Relaxed point defects in Be7Te5H4 (P1)

Each is one defect in a periodic cell, named by the atoms that it adds and removes. Nearby atoms may have rearranged, and its site needn't be the most stable one. Unless it was free, the lattice is the bulk crystal's, which may come from another functional.

Sb in place of one Te atom (Be98H56SbTe69, charge -1), relaxed in r2SCAN:
224
Lattice="-0.0025 -13.8773 -0.0027 -13.9807 3.471 0.0002 -6.0111 -0.9516 -19.8502" pbc="T T T"
Be -13.992 -7.894 -19.849
Be -11.997 -4.424 -19.848
Be -7.999 -4.421 -19.848
Be -17.986 -0.951 -19.848
Be -13.991 -0.954 -19.847
Te -14.003 -12.521 -19.068
Te -10.006 -12.519 -19.07
Te -6.012 -12.522 -19.066
Te -15.997 -9.051 -19.069
Te -12 -9.054 -19.065
Te -8.009 -9.051 -19.071
Te -17.994 -5.583 -19.069
Te -14.002 -5.584 -19.063
Te -10.005 -5.581 -19.066
Te -6.01 -5.583 -19.064
Te -15.996 -2.114 -19.063
Te -12 -2.114 -19.066
Te -8.009 -2.112 -19.069
Te -17.994 1.357 -19.067
Be -10.015 -12.512 -16.605
Be -6.027 -12.519 -16.594
Be -8.024 -9.062 -16.605
Be -16.023 -9.043 -16.604
Be -12.018 -9.046 -16.6
Be -18.01 -5.591 -16.604
Be -14.014 -5.579 -16.598
Be -10.019 -5.58 -16.602
Be -6.025 -5.587 -16.597
Be -16.012 -2.112 -16.599
Be -12.012 -2.103 -16.601
Be -8.012 -2.109 -16.604
Be -18.019 1.364 -16.601
Be -14.019 1.364 -16.599
Te -16.017 -11.358 -15.773
Te -12.021 -11.359 -15.778
Te -8.03 -11.359 -15.783
Te -18.006 -7.888 -15.783
Te -14.017 -7.89 -15.777
Te -10.017 -7.889 -15.775
Te -6.028 -7.897 -15.774
Te -16.013 -4.423 -15.776
Te -12.016 -4.416 -15.775
Te -8.023 -4.424 -15.775
Te -18.008 -0.952 -15.775
Te -14.014 -0.95 -15.772
Te -10.015 -0.951 -15.774
Te -6.026 -0.958 -15.783
Be -16.03 -11.355 -13.302
Be -12.016 -11.374 -13.308
Be -7.975 -11.392 -13.3
Be -4.08 -11.394 -13.3
Be -14.015 -7.905 -13.307
Be -10.012 -7.897 -13.305
Be -6.023 -7.905 -13.302
Be -16.02 -4.423 -13.307
Be -12.021 -4.425 -13.309
Be -8.026 -4.416 -13.305
Be -18.006 -0.947 -13.305
Be -14.014 -0.949 -13.307
Be -10.009 -0.948 -13.303
Be -6.028 -0.899 -13.299
Te -10.025 -12.516 -12.491
Sb -6.028 -12.525 -12.487
Te -12.014 -9.057 -12.487
Te -8.028 -9.051 -12.493
Te -4.017 -9.054 -12.492
Te -16.008 -9.043 -12.492
Te -14.016 -5.585 -12.485
Te -10.024 -5.583 -12.49
Te -6.025 -5.586 -12.487
Te -16.006 -2.113 -12.487
Te -12.016 -2.113 -12.49
Te -8.021 -2.12 -12.49
Te -4.035 -2.121 -12.49
Te -14.021 1.362 -12.487
Be -6.024 -12.52 -10.087
Be -10.011 -12.513 -10.039
Be -8.021 -9.063 -10.04
Be -4.026 -9.063 -10.04
Be -16.021 -9.042 -10.039
Be -12.015 -9.049 -10.03
Be -14.012 -5.581 -10.029
Be -10.017 -5.583 -10.032
Be -6.024 -5.586 -10.03
Be -16.009 -2.113 -10.03
Be -12.012 -2.107 -10.032
Be -8.01 -2.108 -10.037
Be -4.036 -2.109 -10.038
Be -14.017 1.363 -10.031
Te -12.02 -11.362 -9.205
Te -8.023 -11.363 -9.195
Te -4.03 -11.361 -9.192
Te -14.015 -7.892 -9.205
Te -10.018 -7.892 -9.203
Te -6.025 -7.896 -9.204
Te -16.011 -4.424 -9.204
Te -12.015 -4.42 -9.203
Te -8.024 -4.424 -9.203
Te -4.027 -4.425 -9.204
Te -14.013 -0.951 -9.202
Te -10.018 -0.953 -9.203
Te -6.024 -0.954 -9.194
Te -16.014 2.519 -9.202
Be -8.062 -11.352 -6.754
Be -4.056 -11.352 -6.752
Be -6.058 -0.953 -6.753
Be -12.052 -11.356 -6.748
Be -14.047 -7.887 -6.748
Be -10.052 -7.886 -6.747
Be -6.058 -7.885 -6.748
Be -2.063 -7.886 -6.747
Be -12.051 -4.417 -6.745
Be -8.056 -4.417 -6.747
Be -4.061 -4.415 -6.748
Be -14.047 -0.945 -6.744
Be -10.051 -0.947 -6.747
Be -2.064 -0.947 -6.746
Te -6.06 -12.517 -5.922
Te -2.061 -12.517 -5.918
Te -12.05 -9.048 -5.92
Te -8.056 -9.045 -5.919
Te -4.059 -9.043 -5.918
Te -14.047 -5.578 -5.92
Te -10.053 -5.577 -5.921
Te -6.058 -5.576 -5.92
Te -2.064 -5.577 -5.921
Te -12.05 -2.109 -5.921
Te -8.057 -2.111 -5.917
Te -4.059 -2.11 -5.916
Te -14.047 1.362 -5.918
Te -10.054 1.36 -5.917
H -14.622 -10.218 -3.572
H -10.627 -10.217 -3.574
H -6.632 -10.216 -3.573
H -2.638 -10.217 -3.572
H -12.624 -6.747 -3.573
H -8.629 -6.747 -3.573
H -4.635 -6.747 -3.573
H -14.621 -3.277 -3.575
H -10.627 -3.278 -3.573
H -6.632 -3.278 -3.571
H -2.636 -3.28 -3.57
H -12.623 0.192 -3.572
H -8.629 0.19 -3.57
H -4.634 0.191 -3.572
Be -5.557 -12.603 -3.537
Be -1.56 -12.606 -3.532
Be -11.546 -9.134 -3.533
Be -7.552 -9.133 -3.533
Be -3.558 -9.134 -3.531
Be -13.544 -5.665 -3.531
Be -9.549 -5.665 -3.533
Be -5.555 -5.664 -3.533
Be -1.56 -5.665 -3.533
Be -11.546 -2.195 -3.533
Be -7.553 -2.196 -3.531
Be -3.555 -2.196 -3.531
Be -13.542 1.274 -3.53
Be -9.549 1.273 -3.531
H -8.805 -11.484 -3.065
H -4.811 -11.485 -3.06
H -14.796 -8.014 -3.061
H -10.801 -8.014 -3.063
H -6.807 -8.014 -3.06
H -2.813 -8.014 -3.058
H -12.799 -4.544 -3.063
H -8.804 -4.544 -3.064
H -4.81 -4.544 -3.062
H -14.795 -1.075 -3.062
H -10.801 -1.075 -3.063
H -6.807 -1.076 -3.06
H -2.811 -1.077 -3.058
H -12.797 2.394 -3.06
Be -13.542 -10.336 -2.657
Be -9.546 -10.336 -2.659
Be -5.553 -10.337 -2.657
Be -1.558 -10.338 -2.657
Be -11.544 -6.867 -2.657
Be -7.549 -6.866 -2.657
Be -3.555 -6.867 -2.657
Be -13.541 -3.397 -2.658
Be -9.546 -3.397 -2.658
Be -5.551 -3.397 -2.656
Be -1.556 -3.399 -2.655
Be -11.543 0.072 -2.656
Be -7.548 0.073 -2.656
Be -3.554 0.072 -2.656
H -2.64 -12.724 -2.611
H -12.626 -9.253 -2.613
H -8.632 -9.252 -2.612
H -4.637 -9.253 -2.61
H -14.624 -5.783 -2.612
H -10.629 -5.783 -2.614
H -6.635 -5.782 -2.613
H -2.64 -5.783 -2.613
H -12.626 -2.314 -2.613
H -8.631 -2.315 -2.608
H -4.635 -2.315 -2.61
H -14.622 1.155 -2.61
H -10.627 1.154 -2.607
H -6.631 1.154 -2.609
H -14.17 -10.451 -1.396
H -10.175 -10.451 -1.396
H -6.185 -10.448 -1.394
H -2.187 -10.449 -1.395
H -12.172 -6.979 -1.396
H -8.177 -6.977 -1.393
H -4.186 -6.976 -1.394
H -14.171 -3.507 -1.395
H -10.174 -3.511 -1.394
H -6.18 -3.511 -1.392
H -2.184 -3.515 -1.392
H -12.172 -0.046 -1.393
H -8.176 -0.042 -1.391
H -4.185 -0.043 -1.394
Be -13.975 -10.405 -0.001
Be -9.981 -10.408 -0.002
Be -5.984 -10.412 -0.001
Be -1.986 -10.411 -0.001
Be -11.98 -6.942 0
Be -3.986 -6.94 0
Be -13.972 -3.47 -0.001
Be -9.981 -3.471 0
Be -3.986 0.001 0

Sb in place of one Te atom (Be98H56SbTe69, charge +1), relaxed in r2SCAN:
224
Lattice="-0.0025 -13.8773 -0.0027 -13.9807 3.471 0.0002 -6.0111 -0.9516 -19.8502" pbc="T T T"
Be -13.991 -7.89 -19.85
Be -11.996 -4.42 -19.849
Be -13.989 -0.954 -19.847
Te -14 -12.524 -19.062
Te -10.011 -12.52 -19.068
Te -6.017 -12.523 -19.079
Te -15.998 -9.056 -19.067
Te -12.005 -9.052 -19.062
Te -8.016 -9.048 -19.076
Te -18 -5.58 -19.068
Te -14.003 -5.583 -19.061
Te -10.008 -5.579 -19.065
Te -6.012 -5.581 -19.064
Te -15.997 -2.116 -19.062
Te -12.002 -2.113 -19.061
Te -8.01 -2.114 -19.067
Te -17.991 1.353 -19.072
Be -10.028 -12.518 -16.62
Be -6.056 -12.534 -16.631
Be -16.025 -9.062 -16.621
Be -12.028 -9.055 -16.612
Be -8.042 -9.051 -16.627
Be -18.031 -5.581 -16.621
Be -14.029 -5.585 -16.612
Be -10.033 -5.576 -16.614
Be -6.036 -5.584 -16.614
Be -16.021 -2.114 -16.612
Be -12.022 -2.111 -16.611
Be -8.03 -2.109 -16.618
Be -18.015 1.354 -16.624
Be -14.022 1.353 -16.61
Te -16.012 -11.362 -15.774
Te -12.018 -11.361 -15.773
Te -8.025 -11.347 -15.79
Te -18.018 -7.895 -15.79
Te -14.023 -7.894 -15.773
Te -10.029 -7.881 -15.776
Te -6.036 -7.893 -15.777
Te -16.021 -4.428 -15.774
Te -12.027 -4.42 -15.774
Te -8.024 -4.416 -15.776
Te -18.01 -0.955 -15.78
Te -14.014 -0.955 -15.772
Te -6.014 -0.962 -15.786
Te -10.018 -0.947 -15.774
Be -17.982 -7.881 -13.379
Be -15.987 -11.365 -13.327
Be -11.98 -11.347 -13.326
Be -7.945 -11.31 -13.343
Be -14.012 -7.884 -13.333
Be -10.015 -7.861 -13.329
Be -6.025 -7.882 -13.328
Be -15.998 -4.433 -13.332
Be -12.005 -4.406 -13.326
Be -7.994 -4.396 -13.326
Be -17.983 -0.961 -13.328
Be -13.994 -0.952 -13.324
Be -9.983 -0.932 -13.323
Be -5.932 -0.917 -13.341
Te -9.981 -12.508 -12.483
Te -16.047 -9.062 -12.485
Te -4.056 -9.081 -12.483
Te -12.031 -9.043 -12.486
Te -8.045 -9.024 -12.488
Te -14.017 -5.589 -12.485
Te -10.018 -5.558 -12.487
Te -6.021 -5.578 -12.486
Te -16.007 -2.135 -12.484
Te -12.004 -2.103 -12.483
Te -7.99 -2.076 -12.482
Te -4.003 -2.138 -12.485
Te -13.992 1.352 -12.483
Sb -6.064 -12.541 -12.448
Be -10.024 -12.523 -10.028
Be -6.06 -12.539 -10.048
Be -16.042 -9.059 -10.028
Be -12.035 -9.061 -10.028
Be -8.048 -9.062 -10.03
Be -4.055 -9.074 -10.026
Be -14.035 -5.593 -10.026
Be -10.035 -5.581 -10.028
Be -6.039 -5.593 -10.026
Be -16.027 -2.123 -10.025
Be -12.024 -2.118 -10.025
Be -8.026 -2.11 -10.025
Be -4.041 -2.124 -10.027
Be -14.026 1.347 -10.026
Te -12.028 -11.369 -9.201
Te -8.037 -11.36 -9.179
Te -4.048 -11.374 -9.189
Te -14.031 -7.903 -9.201
Te -10.037 -7.89 -9.2
Te -6.042 -7.903 -9.198
Te -16.031 -4.436 -9.2
Te -12.034 -4.43 -9.198
Te -8.03 -4.425 -9.202
Te -4.039 -4.432 -9.196
Te -14.022 -0.963 -9.199
Te -10.026 -0.956 -9.197
Te -6.026 -0.968 -9.179
Te -16.019 2.51 -9.197
Be -12.05 -11.357 -6.735
Be -4.061 -11.356 -6.73
Be -8.062 -11.349 -6.726
Be -14.05 -7.887 -6.734
Be -10.058 -7.884 -6.733
Be -6.061 -7.883 -6.731
Be -2.068 -7.89 -6.732
Be -12.053 -4.416 -6.731
Be -8.055 -4.415 -6.734
Be -4.061 -4.419 -6.73
Be -6.053 -0.953 -6.725
Be -2.061 -0.951 -6.73
Be -14.046 -0.949 -6.732
Be -10.049 -0.948 -6.731
Te -6.063 -12.517 -5.912
Te -2.065 -12.52 -5.914
Te -12.055 -9.05 -5.915
Te -8.061 -9.042 -5.911
Te -4.067 -9.047 -5.912
Te -14.052 -5.58 -5.915
Te -10.055 -5.576 -5.916
Te -6.062 -5.576 -5.911
Te -2.065 -5.581 -5.914
Te -12.051 -2.109 -5.912
Te -8.056 -2.111 -5.909
Te -4.058 -2.112 -5.908
Te -14.046 1.358 -5.913
Te -10.057 1.358 -5.908
H -14.623 -10.22 -3.574
H -10.626 -10.219 -3.574
H -6.633 -10.218 -3.572
H -2.639 -10.219 -3.576
H -12.625 -6.75 -3.574
H -8.63 -6.751 -3.571
H -4.636 -6.75 -3.574
H -14.622 -3.282 -3.575
H -10.626 -3.282 -3.571
H -6.632 -3.282 -3.568
H -2.637 -3.285 -3.568
H -12.622 0.187 -3.572
H -8.628 0.187 -3.567
H -4.634 0.187 -3.569
Be -5.555 -12.607 -3.523
Be -1.561 -12.609 -3.524
Be -11.546 -9.137 -3.525
Be -7.551 -9.134 -3.522
Be -3.559 -9.137 -3.522
Be -13.544 -5.667 -3.524
Be -9.548 -5.667 -3.525
Be -5.554 -5.667 -3.522
Be -1.559 -5.669 -3.524
Be -11.543 -2.198 -3.523
Be -7.55 -2.199 -3.519
Be -3.553 -2.2 -3.519
Be -13.54 1.27 -3.523
Be -9.546 1.27 -3.519
H -8.802 -11.484 -3.061
H -4.809 -11.485 -3.057
H -14.796 -8.014 -3.062
H -10.8 -8.014 -3.063
H -6.804 -8.014 -3.055
H -2.812 -8.015 -3.057
H -12.797 -4.545 -3.062
H -8.801 -4.545 -3.062
H -4.807 -4.545 -3.058
H -14.792 -1.077 -3.061
H -10.796 -1.076 -3.061
H -6.804 -1.077 -3.055
H -2.808 -1.078 -3.054
H -12.794 2.393 -3.064
Be -13.541 -10.339 -2.659
Be -9.545 -10.338 -2.658
Be -5.553 -10.338 -2.655
Be -1.559 -10.339 -2.659
Be -11.544 -6.868 -2.659
Be -7.549 -6.867 -2.655
Be -3.557 -6.868 -2.656
Be -13.541 -3.398 -2.659
Be -9.545 -3.4 -2.655
Be -5.551 -3.399 -2.653
Be -1.555 -3.402 -2.655
Be -11.541 0.069 -2.656
Be -7.547 0.07 -2.652
Be -3.553 0.069 -2.653
H -2.642 -12.724 -2.606
H -12.629 -9.253 -2.609
H -8.634 -9.251 -2.607
H -4.64 -9.253 -2.605
H -14.626 -5.783 -2.608
H -10.632 -5.782 -2.61
H -6.637 -5.782 -2.606
H -2.642 -5.784 -2.608
H -12.628 -2.313 -2.609
H -8.633 -2.315 -2.602
H -4.637 -2.315 -2.602
H -14.623 1.155 -2.607
H -10.629 1.154 -2.602
H -6.634 1.154 -2.602
H -14.173 -10.456 -1.396
H -10.176 -10.452 -1.395
H -2.194 -10.45 -1.397
H -6.188 -10.447 -1.392
H -12.174 -6.981 -1.394
H -8.182 -6.977 -1.391
H -4.196 -6.975 -1.395
H -14.175 -3.507 -1.396
H -10.177 -3.516 -1.391
H -6.185 -3.514 -1.389
H -2.187 -3.516 -1.392
H -12.174 -0.051 -1.393
H -8.18 -0.042 -1.388
H -4.187 -0.043 -1.391
Be -9.975 -10.413 -0.004
Be -5.986 -10.408 -0.001
Be -1.993 -10.406 -0.006
Be -11.974 -6.939 -0.002
Be -3.992 -6.934 -0.004
Be -13.976 -3.466 -0.005
Be -9.977 -3.471 0
Be -1.988 -3.47 -0.001
Be -11.973 -0.004 -0.003
Be -3.985 0 0
Be -13.969 3.465 -0.004

Sb in place of one Te atom (Be98H56SbTe69, atomic moments summing to 0.6 μB), relaxed in r2SCAN:
224
Lattice="-0.0025 -13.8773 -0.0027 -13.9807 3.471 0.0002 -6.0111 -0.9516 -19.8502" pbc="T T T"
Be -13.992 -7.894 -19.849
Be -11.995 -4.423 -19.848
Be -13.99 -0.955 -19.846
Te -14.001 -12.523 -19.067
Te -10.006 -12.522 -19.069
Te -6.014 -12.523 -19.07
Te -15.997 -9.058 -19.068
Te -12.002 -9.054 -19.066
Te -8.012 -9.051 -19.075
Te -17.998 -5.583 -19.069
Te -14.002 -5.586 -19.064
Te -10.007 -5.583 -19.065
Te -6.01 -5.583 -19.068
Te -15.995 -2.118 -19.063
Te -12 -2.115 -19.065
Te -8.009 -2.115 -19.07
Te -17.991 1.353 -19.07
Be -10.024 -12.518 -16.612
Be -6.044 -12.528 -16.614
Be -16.018 -9.058 -16.613
Be -12.023 -9.052 -16.608
Be -8.03 -9.053 -16.619
Be -18.023 -5.582 -16.614
Be -14.02 -5.582 -16.607
Be -10.026 -5.579 -16.607
Be -6.029 -5.581 -16.61
Be -16.014 -2.113 -16.606
Be -12.015 -2.107 -16.607
Be -8.018 -2.111 -16.612
Be -18.014 1.356 -16.614
Be -14.015 1.357 -16.607
Te -16.012 -11.364 -15.776
Te -12.019 -11.358 -15.773
Te -8.031 -11.349 -15.791
Te -18.012 -7.893 -15.792
Te -14.021 -7.891 -15.773
Te -10.025 -7.886 -15.778
Te -6.032 -7.887 -15.776
Te -16.018 -4.426 -15.776
Te -12.022 -4.418 -15.774
Te -8.024 -4.42 -15.775
Te -18.007 -0.955 -15.777
Te -14.013 -0.952 -15.771
Te -10.014 -0.951 -15.775
Te -6.017 -0.96 -15.786
Be -18.014 -7.895 -13.359
Be -16.006 -11.362 -13.318
Be -11.996 -11.363 -13.316
Be -7.958 -11.327 -13.332
Be -14.014 -7.896 -13.321
Be -10.019 -7.866 -13.321
Be -6.034 -7.892 -13.318
Be -16.014 -4.43 -13.322
Be -12.018 -4.419 -13.318
Be -8.006 -4.404 -13.317
Be -17.996 -0.958 -13.317
Be -14 -0.959 -13.315
Be -9.992 -0.937 -13.314
Be -5.958 -0.927 -13.326
Te -9.988 -12.509 -12.487
Sb -6.067 -12.549 -12.456
Te -16.038 -9.054 -12.486
Te -12.02 -9.054 -12.488
Te -4.049 -9.076 -12.486
Te -8.047 -9.031 -12.488
Te -14.026 -5.592 -12.487
Te -10.021 -5.56 -12.488
Te -6.022 -5.588 -12.491
Te -16.008 -2.127 -12.486
Te -12.002 -2.113 -12.487
Te -7.999 -2.091 -12.489
Te -4.005 -2.139 -12.486
Te -14.006 1.349 -12.487
Be -6.04 -12.528 -10.052
Be -10.014 -12.522 -10.03
Be -16.029 -9.054 -10.027
Be -12.024 -9.056 -10.029
Be -8.031 -9.062 -10.03
Be -4.043 -9.068 -10.026
Be -14.019 -5.587 -10.027
Be -10.025 -5.582 -10.028
Be -6.027 -5.585 -10.03
Be -16.015 -2.12 -10.026
Be -12.015 -2.111 -10.027
Be -8.012 -2.111 -10.031
Be -4.036 -2.118 -10.029
Be -14.014 1.354 -10.028
Te -12.019 -11.365 -9.201
Te -8.032 -11.361 -9.188
Te -4.035 -11.367 -9.191
Te -14.023 -7.896 -9.202
Te -10.028 -7.892 -9.203
Te -6.033 -7.892 -9.199
Te -16.021 -4.433 -9.204
Te -12.024 -4.423 -9.2
Te -8.027 -4.426 -9.202
Te -4.029 -4.429 -9.197
Te -14.017 -0.957 -9.199
Te -10.016 -0.958 -9.2
Te -6.023 -0.959 -9.184
Te -16.013 2.511 -9.2
Be -12.05 -11.358 -6.739
Be -8.062 -11.351 -6.741
Be -4.062 -11.355 -6.74
Be -14.05 -7.889 -6.738
Be -10.053 -7.886 -6.74
Be -6.06 -7.887 -6.737
Be -2.066 -7.89 -6.74
Be -12.052 -4.418 -6.738
Be -8.056 -4.418 -6.739
Be -4.06 -4.417 -6.736
Be -6.055 -0.955 -6.737
Be -14.047 -0.949 -6.737
Be -10.049 -0.948 -6.738
Be -2.063 -0.949 -6.737
Te -6.063 -12.519 -5.915
Te -2.067 -12.52 -5.916
Te -12.051 -9.05 -5.921
Te -8.058 -9.048 -5.914
Te -4.063 -9.047 -5.914
Te -14.05 -5.581 -5.918
Te -10.055 -5.58 -5.919
Te -6.059 -5.579 -5.918
Te -2.064 -5.583 -5.918
Te -12.049 -2.112 -5.919
Te -8.056 -2.114 -5.914
Te -4.059 -2.112 -5.91
Te -14.047 1.358 -5.917
Te -10.053 1.358 -5.913
H -14.622 -10.22 -3.574
H -10.627 -10.219 -3.575
H -6.633 -10.218 -3.572
H -2.639 -10.219 -3.575
H -12.624 -6.75 -3.575
H -8.629 -6.749 -3.572
H -4.636 -6.75 -3.574
H -14.622 -3.28 -3.575
H -10.627 -3.281 -3.573
H -6.632 -3.281 -3.57
H -2.636 -3.284 -3.569
H -12.623 0.188 -3.573
H -8.629 0.188 -3.568
H -4.634 0.188 -3.57
Be -5.556 -12.606 -3.53
Be -1.56 -12.608 -3.529
Be -11.546 -9.136 -3.531
Be -7.551 -9.133 -3.528
Be -3.558 -9.136 -3.527
Be -13.543 -5.667 -3.53
Be -9.548 -5.666 -3.53
Be -5.555 -5.666 -3.529
Be -1.559 -5.668 -3.529
Be -11.545 -2.197 -3.53
Be -7.552 -2.197 -3.526
Be -3.554 -2.199 -3.525
Be -13.541 1.272 -3.528
Be -9.548 1.271 -3.525
H -8.804 -11.484 -3.064
H -4.81 -11.485 -3.059
H -14.795 -8.015 -3.063
H -10.801 -8.015 -3.066
H -6.805 -8.014 -3.057
H -2.812 -8.015 -3.059
H -12.798 -4.545 -3.064
H -8.802 -4.545 -3.064
H -4.808 -4.545 -3.061
H -14.793 -1.076 -3.062
H -10.799 -1.076 -3.063
H -6.805 -1.077 -3.058
H -2.809 -1.078 -3.057
H -12.795 2.393 -3.063
Be -13.541 -10.339 -2.659
Be -9.545 -10.337 -2.66
Be -5.553 -10.338 -2.657
Be -1.558 -10.339 -2.66
Be -11.543 -6.868 -2.66
Be -7.549 -6.867 -2.656
Be -3.556 -6.868 -2.658
Be -13.541 -3.398 -2.66
Be -9.545 -3.399 -2.658
Be -5.551 -3.399 -2.655
Be -1.555 -3.401 -2.656
Be -11.542 0.07 -2.657
Be -7.547 0.071 -2.654
Be -3.553 0.069 -2.655
H -2.641 -12.724 -2.611
H -12.627 -9.254 -2.613
H -8.633 -9.252 -2.611
H -4.639 -9.254 -2.609
H -14.625 -5.783 -2.613
H -10.63 -5.783 -2.614
H -6.636 -5.782 -2.611
H -2.641 -5.784 -2.612
H -12.626 -2.314 -2.613
H -8.632 -2.315 -2.606
H -4.636 -2.316 -2.607
H -14.622 1.155 -2.611
H -10.628 1.153 -2.605
H -6.633 1.154 -2.605
H -14.171 -10.455 -1.396
H -10.174 -10.451 -1.396
H -6.186 -10.447 -1.393
H -2.19 -10.449 -1.397
H -12.172 -6.98 -1.395
H -8.179 -6.978 -1.391
H -4.191 -6.976 -1.395
H -14.172 -3.507 -1.397
H -10.174 -3.514 -1.393
H -6.182 -3.512 -1.391
H -2.185 -3.516 -1.392
H -12.173 -0.049 -1.393
H -8.178 -0.041 -1.389
H -4.185 -0.044 -1.393
Be -9.979 -10.413 -0.004
Be -5.984 -10.411 -0.001
Be -1.99 -10.409 -0.005
Be -11.976 -6.941 -0.002
Be -3.989 -6.938 -0.003
Be -13.975 -3.468 -0.004
Be -9.978 -3.473 0
Be -1.989 -3.471 0.001
Be -11.972 -0.003 -0.001
Be -3.985 -0.001 -0.001
Be -13.97 3.468 -0.001
